Relaxed point defects in Sr2Ti3O8 (C2/m)

Each is one defect in a periodic cell, named by the atoms that it adds and removes. Nearby atoms may have rearranged, and its site needn't be the most stable one. Unless it was free, the lattice is the bulk crystal's, which may come from another functional.

Ca in place of one Ti atom (CaO40Sr10Ti14, charge -1, atomic moments summing to 0.8 μB), loosely relaxed in r2SCAN:
65
Lattice="-7.6231 -3.0688 4.8002 2.3367 -3.0688 9.6205 -5.861 9.2065 -0.0067" pbc="T T T"
O -5.457 3.005 1.916
O -5.484 6.074 2.235
Ti -6.741 4.702 2.359
Ti -6.728 7.576 2.408
O -2.231 3.449 2.537
O -7.997 6.061 2.53
O -2.219 -0.246 2.947
Sr -4.102 3.044 3.982
Sr -9.951 6.192 3.95
O -6.266 4.401 4.233
O -6.33 -1.744 4.287
O -0.407 -1.432 4.285
O -6.297 1.736 4.261
Ti -1.691 -0.055 4.828
Ti -7.582 3.098 4.762
O -3.087 1.281 5.325
O -8.928 1.813 5.292
O -8.963 4.475 5.305
O -3.093 4.809 5.275
O -3.113 -1.394 5.433
Sr -5.295 0.013 5.645
Sr -11.161 3.083 5.615
Sr -5.341 6.08 5.676
O -7.181 -3.32 6.653
O -7.201 3.236 6.669
O -1.384 -0.053 6.794
Ti -8.535 4.703 7.13
Ti -2.657 -1.615 7.244
Ca -8.497 -1.414 7.207
O -7.116 0.389 7.222
Ti -8.507 1.563 7.161
Ti -2.596 1.605 7.161
Ti -2.593 4.511 7.222
O -7.261 6.145 7.153
O -3.846 3.058 7.261
O -3.892 -3.066 7.442
O -3.905 6.018 7.649
O -3.929 -0.018 7.708
O -9.812 3.254 7.68
Sr -5.755 2.994 8.672
Sr -5.9 -3.091 8.801
Sr -0.011 0.032 8.835
O -2.189 -1.333 9.146
O -2.201 1.359 9.059
O -8.018 1.996 9.111
O -7.97 4.29 9.078
O -8.004 -1.857 9.347
Ti -3.485 -0.008 9.61
Ti -9.58 3.134 9.628
Ti -3.647 6.062 9.59
O 0.929 -1.872 9.896
O -4.868 -1.347 10.148
O -4.83 1.332 10.134
O -4.888 4.699 10.12
O -10.794 4.44 10.182
Sr -1.177 -3.117 10.429
Sr -7.016 0.068 10.353
O -9.023 3.105 11.514
O -8.981 -0.035 11.79
O -3.166 -3.091 11.876
Ti -4.426 -1.596 11.991
Ti -4.409 -4.486 12.105
O -5.658 -3.067 12.202
O -5.692 -0.022 12.463
O -9.754 1.689 13.795

Ca in place of one Ti atom (CaO40Sr10Ti14, charge +1, atomic moments summing to 0.9 μB), loosely relaxed in r2SCAN:
65
Lattice="-7.6231 -3.0688 4.8002 2.3367 -3.0688 9.6205 -5.861 9.2065 -0.0067" pbc="T T T"
O -5.481 3.039 1.94
Ca -1.128 1.538 2.436
O -5.467 6.112 2.394
Ti -6.722 7.587 2.37
O -2.336 3.361 2.52
Ti -6.728 4.705 2.499
O -7.969 6.069 2.638
O -2.304 -0.323 2.954
Sr -10.021 6.038 3.954
Sr -4.146 3.089 4.08
O -6.346 -1.779 4.278
O -0.332 -1.086 4.314
O -6.308 1.724 4.295
O -6.298 4.399 4.33
Ti -7.654 3.057 4.838
Ti -1.986 -0.343 4.858
O -2.89 1.278 5.165
O -8.951 1.733 5.342
O -3.084 4.846 5.313
O -3.216 -1.505 5.406
O -8.976 4.404 5.355
Sr -5.238 -0.036 5.517
Sr -11.238 3.079 5.612
Sr -5.286 6.221 5.569
O -7.217 -3.257 6.661
O -1.4 -0.094 6.738
O -7.258 3.121 6.733
O -7.223 6.168 7.078
O -7.023 0.294 7.176
Ti -2.574 1.577 7.178
O -3.908 2.968 7.177
Ti -2.731 4.48 7.174
Ti -8.436 4.721 7.183
Ti -8.799 1.657 7.273
O -3.846 -3.082 7.422
Ti -2.645 -1.635 7.392
O -3.929 6.032 7.621
O -3.918 -0.024 7.679
O -9.845 3.164 7.69
O -6.734 -0.705 8.039
Sr -5.763 -3.062 8.746
Sr -5.841 3.004 8.699
Sr -0.017 0.005 8.838
O -2.227 1.343 9.037
O -8.022 4.372 9.047
O -8.097 1.719 9.063
O -2.228 -1.347 9.163
Ti -3.605 0.051 9.65
Ti -3.619 6.085 9.58
Ti -9.359 3.124 9.713
O 0.902 -1.883 9.935
O -4.908 -1.313 10.184
O -4.851 1.369 10.186
O -10.685 4.45 10.176
O -4.867 4.662 10.168
Sr -1.228 -3.166 10.423
Sr -7.011 0.104 10.516
O -8.951 3.064 11.532
O -9.015 -0.064 11.814
O -3.171 -3.071 11.933
Ti -4.44 -4.469 12.066
Ti -4.4 -1.587 12.05
O -5.668 -3.061 12.192
O -5.693 -0.007 12.53
O -9.861 1.648 13.787

Ca in place of one Ti atom (CaO40Sr10Ti14, charge +3, atomic moments summing to 0.9 μB), loosely relaxed in r2SCAN:
65
Lattice="-7.6231 -3.0688 4.8002 2.3367 -3.0688 9.6205 -5.861 9.2065 -0.0067" pbc="T T T"
O -5.444 3.029 1.955
O -5.421 6.118 2.421
Ti -6.8 7.504 2.396
Ti -6.583 4.684 2.469
Ca -1.315 1.43 2.581
O -7.938 5.945 2.641
O -2.151 3.434 2.795
O -2.45 -0.537 2.956
Sr -10.02 6.119 3.846
Sr -4.124 2.933 4.144
O -6.495 -1.78 4.211
O -0.402 -1.16 4.303
O -6.313 1.645 4.347
O -6.237 4.331 4.344
Ti -7.519 3.003 4.773
Ti -2.026 -0.455 4.866
O -2.38 1.35 4.978
O -3.228 4.844 5.233
O -8.974 4.459 5.285
O -8.989 1.73 5.358
O -3.376 -1.504 5.493
Sr -11.256 3.089 5.562
Sr -5.44 6.188 5.659
Sr -5.489 -0.192 5.755
O -7.302 -3.248 6.674
O -7.267 3.136 6.706
O -1.448 -0.249 6.755
O -3.74 2.824 6.907
Ti -2.313 1.637 7.026
Ti -8.538 4.687 7.019
Ti -8.732 1.715 7.165
Ti -2.723 4.544 7.218
O -7.286 6.063 7.234
Ti -2.731 -1.672 7.455
O -3.891 -3.188 7.581
O -6.953 0.701 7.648
O -3.987 -0.152 7.746
O -9.827 3.207 7.676
O -4.208 5.571 7.721
O -6.939 -0.635 7.978
Sr -5.495 3.07 8.465
Sr -5.912 -2.94 8.757
Sr -0.009 -0.05 8.806
O -2.157 1.344 8.925
O -2.229 -1.357 9.213
O -7.894 2.423 9.209
O -7.867 3.867 9.168
Ti -3.514 0.105 9.572
Ti -3.715 6.045 9.641
Ti -9.812 3.17 9.667
O 0.823 -1.926 9.991
O -4.937 -1.228 10.181
O -4.699 1.46 10.161
O -10.906 4.516 10.181
O -4.898 4.594 10.203
Sr -1.236 -3.297 10.292
Sr -6.9 0.375 10.465
O -9.209 3.094 11.503
O -3.149 -3.047 11.839
O -8.848 0.01 11.804
Ti -4.44 -1.514 11.946
Ti -4.386 -4.335 12.061
O -5.669 -3.007 12.177
O -5.65 -0.034 12.512
O -9.827 1.673 13.775

Lu in place of one Ti atom (LuO40Sr10Ti14, charge +1), loosely relaxed in r2SCAN:
65
Lattice="-7.6231 -3.0688 4.8002 2.3367 -3.0688 9.6205 -5.861 9.2065 -0.0067" pbc="T T T"
O -5.458 3.062 1.953
Lu -1.023 1.551 2.308
O -5.468 6.126 2.377
Ti -6.701 7.574 2.375
Ti -6.73 4.694 2.514
O -2.273 3.268 2.56
O -7.959 6.106 2.654
O -2.242 -0.135 2.929
Sr -10.03 6.012 3.951
Sr -4.138 3.057 4.074
O -6.349 -1.804 4.259
O -0.364 -1.104 4.293
O -6.297 1.718 4.305
O -6.292 4.397 4.328
Ti -2.002 -0.295 4.861
Ti -7.646 3.031 4.852
O -2.991 1.263 5.238
O -3.103 4.835 5.305
O -3.219 -1.489 5.369
O -8.935 1.707 5.358
O -8.984 4.381 5.351
Sr -5.3 -0.052 5.591
Sr -11.21 3.059 5.632
Sr -5.297 6.23 5.56
O -7.214 -3.237 6.637
O -1.406 -0.086 6.712
O -7.251 3.125 6.739
O -7.151 0.185 7.135
Ti -2.737 4.467 7.13
O -7.25 6.158 7.06
Ti -2.611 1.573 7.188
O -3.921 2.978 7.209
Ti -8.458 4.706 7.176
Ti -8.714 1.593 7.295
O -3.867 -3.084 7.412
Ti -2.664 -1.64 7.386
O -3.956 6.001 7.618
O -3.928 -0.047 7.702
O -9.822 3.109 7.686
O -6.945 -0.774 8.253
Sr -5.852 3 8.72
Sr -5.796 -3.018 8.756
Sr -0.02 0.017 8.791
O -2.217 1.337 9.039
O -8.045 4.393 9.048
O -2.208 -1.352 9.145
O -8.091 1.756 9.098
Ti -3.58 6.024 9.522
Ti -3.591 0.051 9.671
Ti -9.371 3.134 9.677
O 0.92 -1.858 9.908
O -4.859 -1.318 10.211
O -4.839 1.369 10.2
O -10.705 4.456 10.171
O -4.892 4.685 10.176
Sr -1.236 -3.148 10.421
Sr -7.023 0.116 10.527
O -8.975 3.068 11.521
O -9.046 -0.069 11.8
O -3.161 -3.081 11.928
Ti -4.416 -4.473 12.042
Ti -4.394 -1.596 12.06
O -5.651 -3.056 12.197
O -5.672 0 12.539
O -9.868 1.631 13.79

Lu in place of one Ti atom (LuO40Sr10Ti14, charge +3, atomic moments summing to 1.7 μB), loosely relaxed in r2SCAN:
65
Lattice="-7.6231 -3.0688 4.8002 2.3367 -3.0688 9.6205 -5.861 9.2065 -0.0067" pbc="T T T"
O -1.411 1.259 0.389
O -5.448 3.082 1.918
O -5.473 6.157 2.302
Lu -0.952 1.635 2.444
Ti -6.702 4.712 2.399
Ti -6.748 7.575 2.35
O -2.17 3.387 2.646
O -7.952 6.136 2.573
O -2.246 -0.152 2.898
Sr -9.983 6.134 3.891
Sr -4.149 3.019 4.022
O -6.306 1.709 4.242
O -6.323 -1.727 4.26
O -0.363 -1.233 4.268
O -6.281 4.405 4.26
Ti -7.558 3.051 4.693
Ti -1.957 -0.162 4.853
O -3.113 1.238 5.288
O -8.91 1.743 5.336
O -8.961 4.453 5.302
O -3.172 4.813 5.267
O -3.13 -1.482 5.422
Sr -11.184 3.08 5.61
Sr -5.361 -0.009 5.708
Sr -5.406 6.161 5.688
O -7.208 -3.113 6.664
O -7.2 3.169 6.654
O -1.428 -0.092 6.76
Ti -8.506 4.627 7.049
Ti -8.504 1.621 7.139
Ti -2.535 1.611 7.148
O -3.789 3.03 7.145
Ti -2.65 -1.688 7.349
O -7.246 6.058 7.281
O -7.201 0.287 7.424
O -3.849 -3.132 7.461
O -3.923 -0.047 7.72
O -9.767 3.184 7.663
O -3.943 6.097 7.659
Sr -5.572 3.038 8.606
Sr -5.816 -3.031 8.765
Sr 0 0.021 8.779
O -2.19 1.372 9.009
O -7.864 2.359 9.134
O -2.192 -1.336 9.156
O -7.843 3.858 9.154
O -8.023 -1.958 9.313
Ti -3.502 0.047 9.627
Ti -9.731 3.127 9.639
Ti -3.605 6.123 9.556
O -4.862 -1.293 10.144
O -10.839 4.458 10.144
O -4.834 4.74 10.133
O -4.801 1.385 10.15
Sr -1.216 -3.232 10.328
Sr -6.978 0.135 10.323
O -9.09 3.078 11.48
O -3.178 -3.097 11.799
O -8.947 -0.007 11.757
Ti -4.391 -1.637 11.953
Ti -10.199 1.439 12
Ti -4.437 -4.491 12.089
O -5.646 -3.046 12.178
O -5.688 0.03 12.457
O -9.825 1.685 13.798

Lu in place of one Ti atom (LuO40Sr10Ti14, atomic moments summing to 0.9 μB), loosely relaxed in r2SCAN:
65
Lattice="-7.6231 -3.0688 4.8002 2.3367 -3.0688 9.6205 -5.861 9.2065 -0.0067" pbc="T T T"
O -1.373 1.241 0.342
O -5.457 3.051 1.914
O -5.492 6.098 2.245
Ti -6.748 4.684 2.383
Ti -6.731 7.553 2.404
O -2.21 3.31 2.479
O -7.991 6.097 2.537
O -2.196 -0.125 2.926
Sr -4.099 3.068 3.992
Sr -9.959 6.159 3.978
O -6.274 4.41 4.244
O -6.323 -1.751 4.275
O -0.421 -1.398 4.274
O -6.294 1.748 4.263
Ti -1.721 -0.058 4.849
Ti -7.606 3.106 4.794
O -3.073 1.312 5.329
O -8.947 1.804 5.303
O -8.957 4.439 5.326
O -3.073 4.806 5.314
O -3.1 -1.366 5.385
Sr -5.265 0.011 5.586
Sr -11.16 3.086 5.612
Sr -5.297 6.109 5.645
O -7.189 -3.218 6.68
O -7.215 3.177 6.707
O -1.377 -0.043 6.774
O -7.172 0.255 7.103
O -7.26 6.156 7.087
Ti -2.651 -1.619 7.234
Lu -8.493 -1.449 7.194
Ti -8.514 1.55 7.196
Ti -2.646 1.61 7.188
Ti -2.621 4.496 7.179
Ti -8.518 4.71 7.199
O -3.884 3.06 7.306
O -3.902 -3.057 7.383
O -3.935 0.002 7.691
O -9.797 3.179 7.683
O -3.909 6.057 7.654
Sr -5.851 -3.112 8.824
Sr -0.009 0.035 8.811
Sr -5.844 3.03 8.75
O -2.203 -1.334 9.103
O -2.208 1.347 9.069
O -8.066 1.8 9.083
O -8.042 4.41 9.07
O -8.007 -1.817 9.255
Ti -3.519 0.005 9.615
Ti -9.412 3.109 9.619
Ti -3.573 6.052 9.556
O -4.85 1.331 10.142
O -4.873 4.74 10.141
O -4.855 -1.345 10.162
O -10.738 4.409 10.183
Sr -1.206 -3.092 10.425
Sr -7.04 0.042 10.419
O -8.971 3.092 11.523
O -9.014 -0.035 11.831
O -3.16 -3.078 11.896
Ti -4.414 -1.614 12.02
Ti -4.396 -4.509 12.055
O -5.647 -3.067 12.184
O -5.685 0.001 12.485
O -9.789 1.699 13.817

Lu in place of one Ti atom (LuO40Sr10Ti14, charge +2, atomic moments summing to 0.8 μB), loosely relaxed in r2SCAN:
65
Lattice="-7.6231 -3.0688 4.8002 2.3367 -3.0688 9.6205 -5.861 9.2065 -0.0067" pbc="T T T"
O -1.418 1.259 0.387
O -5.459 3.078 1.924
O -5.461 6.153 2.32
Lu -0.986 1.642 2.438
Ti -6.705 4.719 2.405
Ti -6.731 7.59 2.351
O -7.948 6.139 2.595
O -2.203 3.404 2.658
O -2.261 -0.178 2.9
Sr -9.989 6.143 3.893
Sr -4.155 3.032 4.024
O -6.313 1.701 4.241
O -6.316 -1.727 4.264
O -0.355 -1.216 4.276
O -6.281 4.402 4.271
Ti -7.566 3.045 4.69
Ti -1.964 -0.183 4.85
O -3.112 1.229 5.28
O -8.922 1.746 5.329
O -8.964 4.463 5.293
O -3.172 4.815 5.265
O -3.133 -1.492 5.426
Sr -11.182 3.085 5.624
Sr -5.368 -0.018 5.72
Sr -5.405 6.169 5.674
O -7.202 -3.142 6.661
O -7.207 3.175 6.652
O -1.429 -0.101 6.761
Ti -8.496 4.645 7.038
Ti -8.523 1.591 7.139
O -3.792 3.015 7.123
Ti -2.531 1.574 7.151
Ti -2.569 4.485 7.184
O -7.224 6.069 7.278
Ti -2.651 -1.671 7.371
O -7.196 0.293 7.395
O -3.837 -3.121 7.486
O -3.914 -0.034 7.717
O -9.753 3.215 7.676
O -3.934 6.112 7.652
Sr -5.561 3.033 8.593
Sr -5.82 -3.019 8.756
Sr 0 0.014 8.792
O -2.183 1.385 9.013
O -7.863 2.359 9.137
O -2.189 -1.329 9.172
O -7.834 3.844 9.165
O -8.013 -1.945 9.293
Ti -3.496 0.053 9.629
Ti -9.736 3.135 9.639
Ti -3.608 6.12 9.58
O -4.861 -1.285 10.143
O -10.842 4.468 10.145
O -4.832 4.721 10.13
O -4.8 1.394 10.16
Sr -1.192 -3.224 10.32
Sr -6.969 0.1 10.298
O -9.085 3.072 11.476
O -8.945 -0.01 11.736
O -3.18 -3.099 11.782
Ti -4.384 -1.637 11.945
Ti -4.452 -4.491 12.1
O -5.654 -3.047 12.182
O -5.697 0.029 12.456
O -9.835 1.682 13.792

Lu in place of one Ti atom (LuO80Sr20Ti29, charge -1), loosely relaxed in r2SCAN:
130
Lattice="9.9599 6.1377 4.8202 -7.6231 9.2065 4.8002 -1.7621 -12.2754 4.8069" pbc="T T T"
O 0.449 -0.157 1.873
O 0.375 -3.116 2.244
O 0.456 3.317 2.317
Ti -0.871 -4.53 2.388
Ti -0.877 -1.653 2.401
Lu -0.875 1.617 2.399
O -2.214 3.307 2.492
O -2.202 -0.155 2.925
O 3.697 3.062 2.884
Sr 1.77 -0.055 4.031
Sr -4.094 3.088 4.009
Sr 1.756 6.129 3.991
O -0.402 -4.802 4.243
O -6.275 7.826 4.193
O -0.425 -7.462 4.262
O -0.422 -1.413 4.28
O 5.432 1.727 4.272
O 5.434 4.386 4.265
O -0.467 4.862 4.313
O -0.372 1.236 4.461
Ti -1.761 -6.095 4.806
Ti -1.709 -0.055 4.847
Ti 4.099 3.054 4.808
Ti -1.759 6.19 4.81
O -3.068 -7.406 5.316
O -3.082 -4.744 5.335
O -3.069 1.328 5.343
O 2.778 4.402 5.342
O 8.616 4.732 5.342
O 2.771 7.854 5.348
O 2.784 -4.425 5.367
O 2.762 -1.759 5.378
O -3.108 -1.352 5.4
O 2.779 1.72 5.351
O -3.102 4.835 5.356
O -3.115 7.506 5.381
Sr 0.57 -9.198 5.605
Sr -5.28 -0.002 5.614
Sr 6.438 0 5.627
Sr 0.579 3.094 5.614
Sr 6.432 6.095 5.602
Sr -5.299 6.154 5.617
Sr 0.567 -3.119 5.659
O -1.35 -6.011 6.725
O 4.513 -3.076 6.749
O -7.201 3.034 6.711
O 4.509 3.067 6.729
O -1.371 6.169 6.75
O 4.499 9.184 6.742
O -1.382 -0.028 6.781
O 4.477 -6.148 7.074
O -1.391 -3.026 7.11
O -7.246 -0.015 7.071
O 4.47 -0.009 7.07
O -1.397 3.085 7.058
O 4.468 6.129 7.054
O -1.396 9.213 7.076
Ti -2.646 -7.683 7.216
Ti 3.217 -7.587 7.219
Ti 3.238 -4.702 7.23
Ti -2.647 -4.484 7.216
Ti -2.661 -1.615 7.24
Ti 3.219 -1.449 7.231
Ti 3.221 1.441 7.217
Ti -2.64 1.63 7.194
Ti -2.647 4.525 7.197
Ti 3.22 4.689 7.205
Ti 3.221 7.572 7.21
Ti -2.645 7.771 7.227
Ti -2.656 10.654 7.205
Ti 3.23 10.814 7.211
O 7.831 3.012 7.344
O -3.893 3.076 7.335
O 1.98 -6.135 7.383
O -3.905 -3.046 7.385
O 1.974 -0.005 7.373
O 1.966 6.126 7.354
O -3.895 9.22 7.382
O -3.936 -6.01 7.701
O 1.943 -3.082 7.705
O -3.948 0.028 7.702
O 7.806 -0.007 7.692
O 1.943 3.07 7.683
O -3.94 6.145 7.706
O 1.934 9.181 7.693
Sr -5.873 -3.07 8.805
Sr 5.867 -3.036 8.824
Sr -0.001 -0.014 8.82
Sr -5.847 3.07 8.788
Sr 5.88 3.108 8.793
Sr 0.006 6.136 8.81
Sr 0.008 12.23 8.779
O -2.188 -4.767 9.096
O 3.678 -4.411 9.09
O -8.072 -1.76 9.063
O 3.661 -1.731 9.09
O -2.214 -1.32 9.117
O -2.199 1.349 9.069
O 3.687 1.742 9.065
O 3.672 4.416 9.066
O -2.192 4.802 9.07
O -2.2 7.473 9.093
O 3.676 7.852 9.07
O 3.666 10.538 9.074
Ti 2.339 -3.085 9.625
Ti -3.526 0.017 9.614
Ti 2.345 3.077 9.616
Ti -3.519 6.125 9.622
Ti 2.342 9.183 9.618
Ti 2.285 15.277 9.574
O 6.825 -4.901 9.962
O 1.028 1.729 10.118
O 1.019 10.515 10.138
O 1.007 -1.756 10.154
O -4.861 -1.334 10.158
O -4.868 1.348 10.163
O 1.015 4.404 10.156
O 1.01 7.853 10.164
Sr -1.187 -3.061 10.436
Sr 4.691 0.014 10.428
Sr -1.184 3.067 10.411
O -3.125 0.012 11.538
O 2.763 3.06 11.526
O 2.714 -0.04 11.837
Ti 1.47 1.422 11.988
Ti 1.465 4.683 12.034
Ti 1.462 7.575 12.036
O 0.211 -0.023 12.13
O 0.216 6.124 12.174
O 0.201 3.003 12.444
